Relaxed structures: amorphous SiO2/HfO2 with an oxide layer of 75% Al and 25% Ta

Each slab has the added oxide between SiO2 below and HfO2 above. Learned potentials melted, quenched and relaxed it. DFT then relaxed only its middle, for up to 12 steps.

A slab (Al6Hf24O110Si24Ta2), relaxed in r2SCAN:
166
Lattice="10.5 0 0 0 10.5 0 0 0 29" pbc="T T F"
O 3.696 0.195 5.35
O 1.957 2.213 5.388
O 0.95 10.071 5.437
O 6.264 9.827 5.55
O 7.103 7.134 5.723
O 8.821 9.131 5.733
Si 2.177 0.62 5.81
O 6.562 4.452 5.818
O 9.173 5.46 5.814
O 1.336 4.87 5.904
O 0.394 7.495 6.065
Si 5.102 0.3 6.206
O 3.919 3.954 6.162
Si 7.304 8.705 6.178
Si 10.387 9.056 6.221
O 5.554 1.892 6.326
Si 2.313 3.588 6.254
Si 7.601 5.665 6.26
Si 0.138 5.901 6.415
Si 5.445 3.518 6.62
O 2.238 0.575 7.418
O 4.855 10.169 7.691
O 2.057 3.175 7.801
O 6.982 8.707 7.792
O 10.259 9.547 7.763
O 7.612 5.646 7.883
O 0.058 5.784 8.029
O 5.776 3.847 8.21
Si 1.889 1.726 8.486
O 4.657 7.613 8.596
Si 5.565 8.991 8.556
O 1.75 7.711 8.78
O 0.335 1.472 8.882
Si 6.919 4.729 9.014
Si 1.255 6.145 9.065
Si 10.296 10.442 9.092
O 2.88 5.718 9.209
O 8.732 0.594 9.428
Si 3.249 7.326 9.414
O 7.842 3.355 9.632
O 2.921 1.731 9.707
O 6.027 9.427 10.068
Si 8.316 1.929 10.306
O 6.274 5.445 10.278
O 0.263 9.643 10.357
O 0.66 5.648 10.466
O 3.127 7.964 10.92
O 7.046 1.151 11.2
Si 2.787 2.176 11.263
Si 6.94 9.887 11.342
O 9.489 2.199 11.419
O 8.389 9.083 11.435
O 2.324 3.731 11.465
Si 10.01 9.244 11.748
O 1.52 1.303 11.779
Si 1.392 5.017 11.786
Si 6.588 5.127 11.854
O 4.137 1.807 12.005
O 8.169 5.454 11.973
O 0.545 8.081 12.203
Si 2.183 7.754 12.285
Si 0.055 1.49 12.435
O 6.209 3.648 12.402
Al 5.792 1.912 12.457
O 2.28 6.153 12.51
O 0.161 4.63 12.718
O 5.66 6.185 12.677
O 6.134 9.856 12.72
O 10.041 10.492 12.776
Si 9.184 5.059 13.208
O 2.78 8.595 13.519
O 0.355 2.252 13.824
O 8.527 3.765 13.871
O 6.179 1.596 14.142
O 9.303 6.363 14.15
Si 5.695 6.485 14.264
O 6.591 7.854 14.538
Al 6.346 9.78 14.51
Hf 6.913 3.317 14.906
O 2.862 0.962 14.962
Ta 1.809 2.485 15.005
O 6.839 5.512 14.985
O 4.336 6.308 15.049
O 2.794 4.034 15.112
O 7.967 10.077 15.102
Al 8.039 6.895 15.165
Hf 2.703 9.494 15.274
O 0.728 9.586 15.515
O 4.884 9.418 15.681
O 8.172 2.772 16.212
Al 3.893 5.015 16.233
Hf 9.439 9.676 16.267
O 5.295 3.769 16.373
O 8.639 7.744 16.537
O 0.919 2.437 16.584
O 2.781 8.71 17.222
Hf 4.982 8.299 17.438
O 4.005 6.415 17.553
O 9.567 0.71 17.689
O 0.743 6.437 17.733
O 3.145 4.144 17.779
O 6.868 9.262 17.805
O 3.279 1.626 17.989
O 6.582 1.577 17.985
O 6.619 6.831 17.97
Hf 8.517 2.534 18.061
Hf 4.969 2.822 18.166
O 10.045 8.716 18.206
Al 8.177 8.024 18.331
Al 1.322 8.093 18.273
Hf 1.577 2.968 18.409
O 10.103 3.759 18.512
O 7.373 4.129 18.738
O 4.727 9.547 19.055
Hf 10.497 5.6 19.295
Hf 3.3 5.657 19.32
O 1.501 9.613 19.346
Hf 6.629 0.103 19.364
Ta 6.583 5.656 19.442
Hf 3.149 0.249 19.453
O 5.006 4.391 19.497
Hf 10.01 10.365 19.498
O 8.507 6.606 19.654
O 1.647 4.464 19.775
O 8.282 9.337 19.784
O 4.956 1.515 19.932
O 8.476 1.453 19.891
O 1.418 1.597 19.863
O 4.986 6.839 19.946
O 1.662 7.042 19.86
O 3.235 0.431 21.526
O 6.74 0.431 21.526
O 10.239 0.431 21.527
O 3.243 5.682 21.526
O 6.745 5.681 21.522
O 10.24 5.68 21.524
O 3.244 2.959 21.726
O 6.746 2.96 21.723
O 10.243 2.959 21.724
O 3.243 8.21 21.72
O 6.742 8.209 21.717
O 10.243 8.209 21.72
Hf 1.492 1.847 22.011
Hf 4.995 1.849 22.01
Hf 8.493 1.847 22.012
Hf 1.493 7.098 22.007
Hf 4.992 7.098 22.005
Hf 8.492 7.097 22.005
Hf 3.244 4.433 23.112
Hf 6.746 4.436 23.11
Hf 10.243 4.433 23.112
Hf 3.241 9.684 23.11
Hf 6.741 9.682 23.109
Hf 10.241 9.683 23.11
O 1.49 0.479 23.484
O 4.99 0.48 23.482
O 8.491 0.48 23.487
O 1.492 3.287 23.54
O 4.997 3.289 23.537
O 8.494 3.29 23.537
O 1.494 5.728 23.48
O 4.995 5.729 23.479
O 8.493 5.732 23.483
O 1.492 8.538 23.532
O 4.993 8.537 23.533
O 8.49 8.539 23.529

A slab (Al6Hf24O110Si24Ta2), relaxed in r2SCAN:
166
Lattice="10.5 0 0 0 10.5 0 0 0 29" pbc="T T F"
O 6.327 1.685 5.344
O 8.274 3.358 5.263
O 5.627 4.313 5.578
O 10.084 5.055 5.672
O 4.597 10.316 5.704
O 1.891 0.118 5.803
Si 6.782 3.162 5.835
O 0.167 2.249 5.977
Si 9.652 3.538 6.119
O 1.067 7.062 6.125
O 9.02 7.674 6.144
O 9.786 10.264 6.104
O 7.184 9.766 6.206
Si 5.993 0.391 6.272
O 3.271 8.268 6.344
O 3.303 5.57 6.419
Si 3.222 9.884 6.424
Si 0.534 0.724 6.506
Si 10.114 6.482 6.482
Si 8.67 9.215 6.635
Si 4.653 4.762 6.844
Si 2.508 6.942 6.836
O 6.888 3.154 7.463
O 4.352 3.371 7.68
O 9.363 3.619 7.702
O 5.704 0.952 7.796
O 5.41 5.811 7.81
O 3.261 10.345 7.976
O 0.81 0.624 8.136
O 9.987 6.098 8.074
Si 5.638 2.513 8.269
O 8.748 9.251 8.256
O 2.224 7.022 8.429
Si 9.175 4.836 8.741
O 6.569 7.898 8.754
Si 2.168 0.381 9.026
O 7.698 5.417 9.005
Si 6.348 6.304 9.009
Si 7.672 8.895 9.391
O 2.75 1.844 9.52
O 2.961 4.658 9.54
O 5.859 2.745 9.833
Si 2.473 6.207 9.814
O 6.936 10.205 9.949
O 9.635 4.393 10.231
Si 2.737 3.235 10.346
O 1.685 9.968 10.271
O 5.771 6.192 10.504
O 8.373 8.143 10.641
O 1.13 5.968 10.687
O 3.431 7.133 10.731
O 1.323 3.334 11.107
Si 0.379 4.633 11.21
Si 5.298 2.427 11.319
O 5.005 0.842 11.397
Si 4.906 7.217 11.418
Si 6.16 10.202 11.385
O 3.891 3.203 11.491
O 5.45 8.74 11.503
Si 0.921 9.668 11.687
O 0.206 8.172 11.781
Si 9.136 7.79 12
O 10.24 0.194 12.057
O 6.353 2.966 12.417
O 7.223 0.162 12.473
O 8.709 6.359 12.554
O 0.163 4.864 12.821
O 2.138 9.629 12.763
O 4.951 6.646 12.909
Al 8.83 0.05 13.072
O 8.671 8.73 13.291
O 2.468 7.092 13.612
Al 1.28 5.802 13.842
Si 6.538 3.331 13.974
Al 9.031 5.418 13.99
Si 2.591 8.726 14.006
O 8.17 3.781 14.196
O 5.504 4.454 14.428
Hf 4.126 5.809 14.457
O 4.036 9.176 14.548
O 8.925 0.804 14.634
O 2.369 4.814 14.808
Al 8.24 8.133 14.901
O 6.357 2.088 14.986
O 10.484 6.062 15.028
Al 8.997 2.436 15.249
O 7.956 6.421 15.219
O 1.488 8.771 15.187
O 0.056 3.134 15.397
O 6.883 9.023 15.649
Al 5.131 8.732 15.819
O 9.514 8.93 15.799
O 4.51 7.016 15.973
Hf 0.778 4.539 16.455
O 4.284 1.759 16.704
Ta 0.666 7.983 16.706
Hf 8.258 10.397 16.68
O 8.259 1.921 16.793
O 6.861 4.079 16.808
Ta 6.128 2.243 16.947
O 1.839 6.444 17.029
Hf 7.653 5.774 17.191
O 9.449 4.663 17.514
O 9.645 7.293 17.606
O 4.891 8.92 17.581
O 6.495 0.485 17.842
O 2.001 3.836 17.891
O 1.93 8.768 17.883
Hf 3.762 7.233 18.012
O 5.632 6.11 18.158
O 9.024 9.735 18.29
Hf 3.27 2.184 18.408
O 5.281 3.071 18.473
O 1.639 1.04 18.626
O 8.008 6.26 19.168
Hf 9.082 8.098 19.426
Hf 5.498 9.809 19.365
O 3.984 0.629 19.53
O 3.499 5.953 19.482
Hf 9.141 4.6 19.63
Hf 5.373 4.686 19.603
Hf 2.065 9.933 19.586
Hf 1.761 4.9 19.706
O 0.153 6.046 19.767
O 3.811 8.595 19.868
O 7.247 3.818 20.048
O 7.147 8.746 20.016
O 0.275 3.477 20.091
O 3.562 3.507 20.091
O 0.359 8.818 20.105
O 1.991 4.73 21.717
O 5.492 4.735 21.719
O 8.983 4.735 21.719
O 1.991 9.979 21.712
O 5.492 9.983 21.714
O 8.982 9.984 21.714
O 1.994 2.204 21.908
O 5.496 2.206 21.914
O 8.994 2.208 21.912
O 1.993 7.453 21.91
O 5.494 7.456 21.914
O 8.992 7.456 21.912
Hf 0.244 3.319 22.2
Hf 3.744 3.32 22.199
Hf 7.244 3.324 22.203
Hf 0.244 8.568 22.196
Hf 3.745 8.569 22.197
Hf 7.243 8.573 22.2
Hf 1.994 0.732 23.295
Hf 5.495 0.733 23.299
Hf 8.993 0.734 23.298
Hf 1.994 5.983 23.3
Hf 5.494 5.984 23.304
Hf 8.992 5.985 23.303
O 0.245 1.879 23.725
O 3.743 1.879 23.726
O 7.245 1.881 23.726
O 0.242 4.689 23.671
O 3.744 4.688 23.673
O 7.241 4.691 23.681
O 0.244 7.131 23.726
O 3.743 7.131 23.727
O 7.245 7.132 23.728
O 0.241 9.938 23.665
O 3.743 9.938 23.668
O 7.242 9.94 23.675

A slab (Al6Hf24O110Si24Ta2), relaxed in r2SCAN:
166
Lattice="10.5 0 0 0 10.5 0 0 0 29" pbc="T T F"
O 10.432 10.447 5.125
O 2.629 0.649 5.226
O 0.204 5.222 5.223
O 7.85 9.579 5.248
O 2.8 4.302 5.343
O 0.784 2.546 5.404
O 8.093 5.905 5.414
O 5.471 4.987 5.455
O 6.049 7.687 5.608
O 9.876 7.841 5.577
O 5.212 10.276 5.622
Si 1.084 0.961 5.707
Si 1.238 4.073 5.804
Si 9.383 9.387 5.818
O 4.524 2.376 5.938
Si 6.55 6.152 5.921
Si 9.622 6.257 5.924
Si 4.257 4.004 6.038
Si 6.425 9.243 6.006
Si 4.026 0.804 6.095
O 1.032 0.646 7.294
O 1.184 4.244 7.416
O 9.28 9.691 7.423
O 6.723 6.075 7.516
O 9.85 6.064 7.542
O 3.598 0.367 7.628
O 4.113 4.438 7.595
O 6.734 9.429 7.608
Si 2.177 0.593 8.417
Si 0.467 5.274 8.436
Si 8.024 10.09 8.372
O 7.815 1.216 8.462
O 5.628 2.714 8.742
O 2.182 2.094 8.985
Si 4.708 4.023 9.021
Si 6.519 6.322 9.041
O 1.581 6.36 9.007
O 5.686 7.673 9.307
Si 6.824 1.977 9.53
O 5.668 5.121 9.676
O 1.837 10.114 9.671
O 10.41 4.567 9.805
O 8.174 9.366 9.806
O 7.883 6.327 9.914
O 3.522 3.937 10.092
Si 2.671 2.609 10.424
O 7.528 3.119 10.472
Si 2.062 6.764 10.517
O 6.264 0.894 10.556
O 3.621 7.087 10.727
Si 5.056 7.767 10.791
O 3.6 1.545 11.111
O 1.257 8.038 11.067
Si 1.246 9.641 11.13
O 1.373 2.961 11.325
Si 0.615 4.383 11.288
O 5.024 9.285 11.271
Si 8.717 9.283 11.335
O 10.162 9.98 11.313
O 1.697 5.553 11.5
Si 7.657 6.584 11.494
O 6.124 7.022 11.795
Si 6.045 10.434 11.829
O 8.729 7.729 11.894
Si 7.224 3.523 12.001
O 7.803 5.135 12.292
O 7.571 9.999 12.262
O 2.081 10.196 12.432
Al 3.537 0.774 12.614
O 5.749 3.568 12.598
O 10.184 4.481 12.582
O 8.238 2.709 12.972
O 5.207 0.514 13.052
O 10.286 0.627 13.767
O 2.772 1.607 13.963
Ta 8.975 4.599 14.054
Al 8.988 1.607 14.181
Al 1.379 0.489 14.326
Al 5.511 3.932 14.297
O 3.851 4.542 14.631
O 9.574 6.155 14.774
O 7.184 4.347 14.878
O 9.757 3.143 15.009
O 3.664 7.457 15.255
O 2.33 9.775 15.307
O 7.723 1.248 15.35
O 5.228 2.633 15.486
Hf 3.183 2.469 15.716
O 7.459 7.682 15.831
O 5.168 9.548 15.809
O 9.07 9.562 15.84
Si 3.664 8.972 15.858
O 1.204 1.416 15.998
Ta 3.312 5.758 16.035
Hf 9.569 7.705 16.141
O 1.932 3.933 16.174
Hf 7.143 9.912 16.347
O 1.482 6.579 16.515
Hf 6.955 2.654 16.679
O 5.183 5.675 16.678
Hf 0.154 3.096 16.931
O 8.682 3.519 17.387
O 3.17 9.001 17.439
O 3.337 1.411 17.465
Hf 6.736 6.879 17.507
O 6.579 0.955 17.622
Hf 1.506 10.443 17.571
O 8.969 6.731 17.756
O 0.071 8.952 17.843
O 3.13 5.274 17.952
O 5.628 3.246 18.168
Al 1.506 5.973 18.176
O 7.368 8.791 18.177
O 0.165 1.52 18.264
O 0.326 4.651 18.338
O 5.031 7.141 18.732
O 6.982 5.295 18.756
Hf 4.619 1.713 19.012
Hf 4.848 4.932 19.02
Hf 8.921 4.855 19.305
Hf 9.133 8.594 19.256
Hf 3.872 8.655 19.322
O 1.941 7.091 19.435
O 2.047 10.255 19.466
O 4.896 10.31 19.53
Al 9.592 1.482 19.678
O 3.656 3.322 19.754
O 8.674 10.495 19.808
O 8.849 2.997 19.999
O 8.65 6.862 20.192
O 0.318 5.076 21.02
O 5.49 5.338 20.985
O 5.535 8.457 20.957
O 0.322 1.491 21.059
O 0.247 8.636 21.057
O 5.642 1.664 21.209
O 2.908 5.167 21.212
O 2.83 8.629 21.152
O 2.848 1.511 21.298
Hf 2.007 3.375 21.439
Hf 6.834 10.324 21.445
O 8.102 4.868 21.502
Hf 1.801 6.83 21.458
Hf 1.719 10.326 21.522
Hf 7.043 6.694 21.629
O 8.078 8.72 21.672
O 8.153 1.236 22.097
Hf 6.955 3.173 22.587
Hf 4.317 8.602 22.567
Hf 9.681 5.053 22.686
Hf 4.437 5.303 22.721
Hf 9.74 8.395 22.723
Hf 4.369 1.416 22.819
Hf 9.914 1.716 22.818
O 3.594 3.38 22.89
O 0.678 3.379 22.965
O 0.487 6.806 23.027
O 5.666 7.132 23.003
O 5.613 10.139 23.015
O 8.547 6.746 23.146
O 3.174 6.92 23.056
O 3.063 10.263 23.128
O 0.086 10.29 23.171
O 8.765 3.325 23.527
O 6.126 4.659 23.507
O 5.895 2.106 23.827

A slab (Al6Hf24O110Si24Ta2), relaxed in r2SCAN:
166
Lattice="10.5 0 0 0 10.5 0 0 0 29" pbc="T T F"
O 8.019 7.15 5.383
O 6.321 9.27 5.489
O 5.318 6.712 5.635
O 8.17 0.663 5.839
O 4.869 4.063 5.776
O 5.598 1.404 6.011
O 0.346 6.641 6.031
Si 6.573 7.713 5.962
O 3.066 2.214 6.189
Si 6.651 0.181 6.276
O 2.818 5.676 6.282
O 0.367 1.914 6.427
Si 4.449 5.534 6.376
Si 9.285 6.987 6.422
Si 4.62 2.615 6.508
O 8.524 3.012 6.608
Si 9.27 1.555 6.704
O 1.88 10.378 6.754
Si 1.857 1.486 6.986
Si 1.638 6.504 7.032
O 9.398 8.479 7.074
O 8.886 5.684 7.304
O 2.342 7.92 7.352
O 6.735 7.722 7.581
Si 8.494 4.187 7.721
O 6.513 10.289 7.874
O 9.37 0.597 8.027
O 4.791 5.529 7.971
Si 1.972 9.331 7.987
O 4.869 2.918 8.11
Si 9.541 9.507 8.33
O 7.057 4.287 8.421
O 1.124 5.967 8.499
O 2.27 1.735 8.574
O 9.59 3.572 8.749
Si 6.81 8.898 8.691
Si 5.484 4.293 8.766
O 0.569 9.319 8.824
O 3.149 9.835 8.979
Si 0.244 4.736 9.275
O 8.323 9.041 9.313
O 5.845 8.524 9.916
Al 1.459 2.034 10.088
O 1.221 3.789 10.086
O 9.703 5.62 10.212
O 5.132 4.326 10.327
Si 3.64 0.045 10.445
O 5.186 0.735 10.747
O 10.436 1.477 10.795
O 2.634 1.124 11.013
O 4.223 6.693 10.967
O 7.786 1.167 11.138
Si 4.945 8.107 11.173
Si 4.322 5.168 11.428
O 3.834 9.225 11.442
Si 9.171 1.872 11.629
O 8.895 3.483 11.715
Si 9.362 5.011 11.655
Si 6.317 1.154 11.824
O 2.859 4.598 11.754
O 8.223 5.952 12.398
O 0.182 5.255 12.524
O 5.971 7.842 12.456
O 6.24 2.62 12.573
Si 1.698 4.849 12.838
O 5.18 4.994 12.819
O 6.431 0.173 13.168
O 9.333 1.346 13.243
Si 5.319 3.518 13.525
Ta 7.359 7.176 13.492
O 2.357 0.359 13.627
O 3.942 2.657 13.635
O 8.503 8.586 13.626
O 1.503 3.499 13.736
O 2.171 6.155 13.658
Ta 2.426 2.051 14.585
Hf 7.54 10.153 14.634
Si 9.652 1.967 14.715
O 9.07 3.446 14.798
Si 2.59 9.75 14.785
O 3.824 8.71 14.986
O 1.278 8.836 14.99
O 5.62 3.895 15.072
O 7.617 6.004 15.192
O 6.606 8.265 15.204
Hf 1.656 6.93 15.326
O 0.585 1.786 15.466
Al 8.977 4.912 15.621
O 8.836 0.878 15.684
O 10.392 6.015 15.79
O 2.949 0.431 15.896
Al 4.218 4.25 16.033
O 3.271 5.81 16.033
Al 5.132 8.96 16.15
O 3.148 2.857 16.217
O 6.241 10.479 16.212
Al 7.029 7.055 16.536
O 5.462 7.458 17.276
O 8.841 4.602 17.388
O 1.501 7.406 17.511
O 8.428 7.207 17.576
Hf 9.842 0.682 17.726
O 4.683 4.624 17.7
O 4.392 9.606 17.657
O 8.312 9.857 17.683
O 1.263 10.385 17.785
Al 6.71 0.568 17.915
Hf 3.286 0.762 17.862
O 1.436 4.903 17.867
Hf 10.227 6.173 17.948
Hf 3.142 6.042 18.066
O 5.229 1.655 18.243
O 7.973 1.81 18.235
O 10.359 2.371 18.747
O 2.916 2.345 19.097
Hf 8.467 3.546 19.059
Hf 4.822 3.376 19.221
Hf 8.356 8.559 19.232
Hf 1.423 8.873 19.151
Hf 1.362 3.542 19.286
Hf 5.076 8.522 19.273
O 3.247 7.571 19.358
O 10.226 7.603 19.378
O 6.543 10.095 19.509
O 6.651 4.215 19.584
O 6.705 7.503 19.649
O 10.05 10.127 19.619
O 3.183 4.799 19.735
O 10.077 4.85 19.669
O 3.044 10.157 19.689
O 1.373 3.668 21.325
O 4.868 3.669 21.327
O 8.378 3.671 21.327
O 1.368 8.919 21.32
O 4.878 8.92 21.321
O 8.373 8.921 21.32
O 1.377 0.947 21.508
O 4.871 0.948 21.513
O 8.374 0.947 21.513
O 1.374 6.193 21.517
O 4.873 6.195 21.515
O 8.371 6.196 21.516
Hf 3.123 5.076 21.81
Hf 6.622 5.079 21.807
Hf 10.122 5.077 21.81
Hf 3.123 10.329 21.799
Hf 6.623 10.33 21.801
Hf 10.125 10.328 21.8
Hf 1.375 2.412 22.906
Hf 4.872 2.412 22.908
Hf 8.376 2.412 22.906
Hf 1.373 7.663 22.904
Hf 4.874 7.664 22.904
Hf 8.373 7.667 22.905
O 3.123 1.259 23.333
O 6.623 1.265 23.329
O 10.127 1.263 23.326
O 3.119 3.703 23.284
O 6.623 3.706 23.278
O 10.127 3.705 23.284
O 3.125 6.513 23.336
O 6.621 6.516 23.333
O 10.121 6.515 23.333
O 3.12 8.953 23.267
O 6.625 8.959 23.276
O 10.122 8.957 23.275

A slab (Al6Hf24O110Si24Ta2), relaxed in r2SCAN:
166
Lattice="10.5 0 0 0 10.5 0 0 0 29" pbc="T T F"
O 5.676 0.878 5.292
O 5.989 3.707 5.424
O 4.788 8.552 5.508
O 7.83 5.786 5.7
O 5.156 6.067 6.055
O -0.001 6.681 6.147
Si 5.198 10.013 6.111
Si 5.959 2.256 6.174
Si 6.423 5.077 6.2
O 2.629 6.923 6.186
Si 4.192 7.309 6.414
O 8.448 8.192 6.548
O 2.158 2.069 6.569
O 1.403 4.589 6.564
Si 8.938 6.659 6.554
O 8.978 0.225 6.782
O 7.445 2.252 6.798
O 3.774 10.405 6.78
Si 1.363 6.176 6.887
O 10.113 2.678 7.09
O 6.44 9.789 7.132
O 4.737 2.256 7.274
Si 1.163 3.161 7.25
Si 8.029 9.513 7.34
Si 3.377 1.341 7.364
Si 8.837 1.728 7.395
O 6.666 4.734 7.794
O 4.245 7.67 8.012
O 8.926 6.031 8.065
O 1.363 6.406 8.515
O 6.693 7.176 8.635
Si 7.486 5.762 8.748
O 1.645 3.34 8.806
O 2.813 1.052 8.862
O 8.643 1.626 9.002
O 8.263 9.516 8.951
Si 5.213 7.354 9.252
Si 2.56 2.442 9.781
Si 8.33 0.318 9.913
O 4.783 5.957 10.027
Si 1.603 7.074 9.976
O 2.53 8.443 10.064
O 3.729 3.522 10.203
O 7.797 5.108 10.199
O 5.165 8.521 10.317
O 2.276 5.823 10.735
O 9.671 0.193 10.792
O 6.953 0.379 10.763
Si 3.685 5.04 10.811
O 0.241 7.474 10.759
Si 3.757 9.016 10.978
O 1.825 2.063 11.147
O 4.194 0.086 11.165
Si 8.303 4.888 11.735
Si 5.711 0.397 11.811
O 9.416 3.7 12.011
O 8.901 6.338 12.227
Si 10.022 7.49 12.207
O 3.821 4.927 12.428
O 3.606 8.316 12.43
Si 9.943 10.477 12.357
O 5.704 1.816 12.526
O 9.422 8.958 12.625
O 1.052 0.138 12.668
Si 1.799 1.6 12.678
O 7.106 4.459 12.687
O 5.872 9.705 12.96
O 9.171 1.2 13.111
Si 9.647 2.757 13.338
O 3.174 1.593 13.497
O 0.792 2.587 13.537
O 5.92 6.732 13.48
O 0.555 7.237 13.451
Ta 4.937 8.266 13.824
Al 4.798 2.24 13.908
Si 3.613 4.967 14.019
Al 6.487 5.184 14.085
O 4.991 4.061 14.436
O 9.078 3.361 14.702
O 2.369 4.264 14.699
O 3.76 6.45 14.736
O 3.784 9.344 15.075
Ta 0.159 7.501 15.286
O 0.531 9.632 15.309
O 5.548 1.613 15.385
O 6.191 8.502 15.371
O 7.441 5.491 15.57
O 10.309 5.715 15.644
O 8.266 0.154 15.653
Al 1.737 2.985 15.739
Hf 2.338 10.447 15.788
Al 8.985 4.585 15.927
O 8.941 7.916 15.856
O 3.077 1.847 16.047
Hf 6.477 10.408 16.069
O 0.533 1.576 16.187
Al 9.85 0.149 16.368
O 1.73 7.569 16.448
Hf 3.58 6.38 16.82
Hf 7.233 7.31 16.764
Hf 4.784 2.606 17.13
O 3.713 4.482 17.131
O 1.395 3.618 17.371
O 9.383 4.017 17.589
O 5.379 6.607 17.566
O 6.211 3.788 17.738
O 6.691 9.094 17.73
O 10.247 9.455 17.737
O 2.519 9.964 17.702
O 5.835 0.985 17.846
Al 10.496 2.531 17.772
O 9.167 1.28 17.898
O 7.836 6.334 18.407
Hf 1.264 8.113 18.432
O 2.572 6.424 18.569
O 3.508 2.27 18.774
Hf 2.576 4.326 18.97
O 10.361 6.994 18.968
Hf 6.2 5.143 19.105
O 0.82 1.559 19.167
Hf 9.774 0.094 19.343
Hf 9.487 5.263 19.279
Hf 6.145 10.214 19.299
Hf 2.608 0.599 19.408
O 0.755 4.322 19.838
O 4.295 9.783 19.835
O 7.832 4.29 19.942
O 4.416 4.51 19.857
O 1.07 9.55 19.906
O 7.99 9.78 19.914
O 2.634 0.355 21.514
O 6.134 0.358 21.514
O 9.627 0.36 21.515
O 2.635 5.605 21.513
O 6.133 5.608 21.512
O 9.626 5.609 21.513
O 2.639 3.079 21.705
O 6.139 3.081 21.71
O 9.638 3.083 21.711
O 2.64 8.329 21.706
O 6.14 8.332 21.711
O 9.637 8.334 21.711
Hf 0.889 4.195 21.997
Hf 4.389 4.196 21.997
Hf 7.887 4.199 22
Hf 0.889 9.445 21.998
Hf 4.39 9.446 21.999
Hf 7.888 9.449 22.002
Hf 2.639 1.61 23.097
Hf 6.139 1.611 23.1
Hf 9.638 1.613 23.1
Hf 2.639 6.859 23.096
Hf 6.139 6.859 23.099
Hf 9.638 6.862 23.099
O 0.885 0.316 23.467
O 4.389 0.316 23.47
O 7.884 0.319 23.474
O 0.891 2.757 23.524
O 4.387 2.758 23.524
O 7.89 2.761 23.526
O 0.885 5.566 23.465
O 4.388 5.565 23.469
O 7.884 5.569 23.472
O 0.891 8.007 23.523
O 4.388 8.007 23.524
O 7.89 8.01 23.526
